Relaxed point defects in SnGeO4 (Cmmm)

Each is one defect in a periodic cell, named by the atoms that it adds and removes. Nearby atoms may have rearranged, and its site needn't be the most stable one. Unless it was free, the lattice is the bulk crystal's, which may come from another functional.

One interstitial As atom (AsGe13O52Sn13, charge +1), loosely relaxed in r2SCAN:
79
Lattice="-6.4284 6.5445 3.0432 3.2142 3.2723 9.1296 3.2142 9.8168 0" pbc="T T T"
Ge -0.008 3.228 1.487
O -1.884 3.38 1.515
O -1.355 6.385 1.532
O 1.317 6.469 1.507
O 1.904 9.776 1.511
Ge 0.008 9.811 1.623
O -0.048 2.053 2.971
O 0.046 4.463 3.002
Sn 0.002 6.544 3.022
O 3.219 7.725 3.013
O -3.294 11.88 3.028
O -3.237 14.28 3.044
O -3.278 5.352 3.066
Sn -6.298 6.494 3.084
O -3.165 7.76 3.051
O -0.072 8.615 3.103
Sn -3.186 9.821 3.05
Sn 3.188 9.803 3.056
O 0.057 11.03 3.085
Sn 0.02 13.105 3.051
Ge 0.006 3.266 4.455
O -1.354 6.534 4.522
Ge 3.166 6.504 4.541
O -4.557 9.767 4.536
O -1.385 13.028 4.519
O 1.91 3.229 4.569
Ge -3.203 6.546 4.573
O -5.056 6.577 4.623
O 1.319 6.635 4.555
O 1.85 9.661 4.562
Ge -0.004 9.83 4.582
O -1.872 9.9 4.585
Ge -3.256 13.068 4.558
O 1.313 13.177 4.583
O 3.158 11.764 5.721
O 0.094 4.611 5.878
Sn -0.071 6.658 6.033
Sn -0.125 13.118 6.05
O 3.196 7.646 6.119
O -3.16 7.743 6.103
O -0.079 8.643 6.096
Sn 3.191 9.693 6.062
Sn -3.243 9.809 6.069
O 0.115 11.042 6.104
O -3.267 11.868 6.078
O -0.012 15.162 6.08
O -1.833 9.892 7.548
O 2.092 3.286 7.604
O 1.234 6.173 7.609
Ge 3.223 6.433 7.599
O -1.338 6.459 7.616
O 1.835 9.386 7.602
Ge 0.021 9.841 7.607
O 4.507 9.876 7.6
As 2.588 12.045 7.603
O -1.411 13.051 7.609
O 1.166 13.236 7.602
Ge 3.759 13.982 7.608
O -1.883 16.276 7.598
Ge -0.023 16.343 7.603
O 3.178 5.277 9.129
O 3.193 7.649 9.077
O -0.087 8.652 9.121
Sn 3.181 9.694 9.135
Sn -3.087 9.77 9.079
O 0.116 11.037 9.111
O -3.248 11.826 9.109
O 0.033 17.545 9.12
Sn -0.077 6.664 9.195
Sn -0.104 13.11 9.159
O -0.063 15.165 9.151
O 3.303 14.43 9.336
O 3.139 11.765 9.483
O -1.804 9.862 10.644
O 1.318 13.193 10.639
Ge 0.031 9.836 10.683
O -1.358 12.996 10.687
Ge -0.03 16.35 10.664
O 1.838 16.37 10.703

One interstitial As atom (AsGe13O52Sn13, charge +3), loosely relaxed in r2SCAN:
79
Lattice="-6.4284 6.5445 3.0432 3.2142 3.2723 9.1296 3.2142 9.8168 0" pbc="T T T"
Ge 0.036 3.2 1.526
O 1.322 6.393 1.512
O -1.358 6.489 1.543
O 1.888 9.83 1.482
O -1.82 3.269 1.563
Ge 0.004 9.794 1.597
O 0.034 2.025 3.029
O 0.013 4.443 3.029
Sn -0.004 6.52 3.036
O 3.181 7.7 2.994
Sn -3.172 9.801 3.037
Sn 3.183 9.769 3.022
O -3.294 11.885 2.954
O -3.225 14.271 3.035
O -3.188 5.332 3.079
Sn -6.282 6.505 3.092
O -3.211 7.736 3.063
O -0.013 8.594 3.056
O -0.019 11.011 3.054
Sn 0.053 13.083 3.066
Ge 0.008 3.25 4.485
O 1.354 6.547 4.531
O -4.544 9.782 4.535
O 1.831 9.762 4.523
Ge -3.256 13.05 4.538
O -1.389 13.043 4.489
O 1.897 3.275 4.591
O -5.034 6.524 4.63
Ge -3.172 6.524 4.584
O -1.317 6.604 4.574
O -1.878 9.796 4.578
Ge -0.026 9.829 4.557
O 1.34 13.036 4.62
O -0.035 4.574 5.93
O 3.339 11.708 5.853
Sn 0.056 6.673 6.036
Sn 3.127 9.628 6.022
Sn -0.162 13.065 6.042
O 3.176 7.647 6.135
O 0.052 8.657 6.124
Sn -3.246 9.778 6.075
O 0.011 11.031 6.075
O -3.206 11.84 6.057
O 0.03 15.116 6.092
O -3.151 7.696 6.157
O -1.832 9.809 7.538
O -1.255 6.147 7.635
O 1.31 6.422 7.603
Ge 3.193 6.415 7.61
Ge 0.016 9.889 7.606
O 1.9 9.918 7.612
O 4.426 10.245 7.583
As 3.742 12.107 7.601
O 5.284 12.904 7.594
Ge -3.248 13.013 7.556
O -1.425 13.079 7.613
O 1.099 13.133 7.624
Ge 2.558 14.116 7.611
O -1.917 16.203 7.596
Ge -0.087 16.298 7.606
O 3.192 5.267 9.129
O 3.165 7.647 9.086
O 0.035 8.657 9.086
Sn -3.074 9.783 9.071
O -0.011 11.025 9.138
O -3.225 11.819 9.129
O 0.091 17.516 9.066
Sn 0.099 6.674 9.197
Sn 3.164 9.629 9.175
Sn -0.161 13.064 9.186
O -0.095 15.154 9.198
O 3.337 11.707 9.348
O 3.182 14.388 9.292
O -1.816 9.771 10.646
O 1.331 13.056 10.603
Ge 0.107 16.379 10.647
Ge 0.021 9.835 10.693
O -1.386 13.03 10.722
O 1.934 16.424 10.66

One interstitial As atom (AsGe13O52Sn13, charge +2, atomic moments summing to 0.8 μB), loosely relaxed in r2SCAN:
79
Lattice="-6.4284 6.5445 3.0432 3.2142 3.2723 9.1296 3.2142 9.8168 0" pbc="T T T"
Ge -0.022 3.217 1.499
O -1.891 3.358 1.512
O -1.344 6.4 1.529
O 1.324 6.47 1.522
O 1.884 9.759 1.481
Ge 0.001 9.81 1.61
O -0.059 2.044 2.992
O 0.033 4.454 3.009
Sn -0.002 6.537 3.031
O -3.189 7.75 3.044
O 3.21 7.712 3.016
Sn 3.164 9.789 3.037
O -3.293 11.87 3.029
O -3.254 14.266 3.043
O -3.26 5.346 3.067
Sn -6.277 6.472 3.079
O -0.06 8.612 3.081
Sn -3.176 9.81 3.058
O 0.047 11.023 3.078
Sn 0.023 13.097 3.056
Ge -0.012 3.268 4.469
Ge 3.161 6.493 4.54
O -1.365 6.558 4.519
O -4.576 9.775 4.53
O -1.39 13.037 4.513
O 1.881 3.204 4.585
Ge -3.21 6.536 4.571
O -5.059 6.558 4.631
O 1.315 6.615 4.562
O 1.852 9.675 4.56
O -1.874 9.846 4.596
Ge -0.005 9.835 4.576
Ge -3.249 13.06 4.557
O 1.314 13.163 4.593
O 3.104 11.745 5.789
O 0.079 4.609 5.893
Sn -0.088 6.678 6.028
Sn 3.219 9.655 6.042
O -3.17 7.731 6.103
O 0.009 8.657 6.126
Sn -3.269 9.797 6.071
O 0.049 11.046 6.083
O -3.257 11.858 6.085
Sn -0.14 13.11 6.05
O 0.009 15.149 6.091
O 3.14 7.637 6.151
O -1.847 9.853 7.538
O 2.101 3.289 7.604
Ge 0.659 4.317 7.61
O 1.234 6.168 7.609
Ge 3.251 6.418 7.606
O -1.336 6.464 7.614
O 1.886 9.77 7.601
Ge -0.001 9.878 7.601
O 4.51 9.871 7.594
As 2.706 12.167 7.6
O -1.413 13.082 7.624
O 1.174 13.083 7.598
O -1.887 16.285 7.578
Ge -0.025 16.337 7.599
O 3.188 5.266 9.128
O 3.136 7.639 9.058
O 0.001 8.661 9.077
Sn -3.084 9.757 9.075
O 0.048 11.038 9.129
O -3.233 11.82 9.118
O -0.05 15.151 9.141
O 0.028 17.531 9.116
Sn -0.097 6.68 9.2
Sn 3.218 9.657 9.151
Sn -0.097 13.1 9.169
O 3.283 14.427 9.323
O 3.091 11.744 9.416
O -1.793 9.801 10.632
O 1.326 13.177 10.639
Ge 0.043 9.837 10.679
O -1.351 13.025 10.699
Ge -0.028 16.34 10.664
O 1.833 16.381 10.712
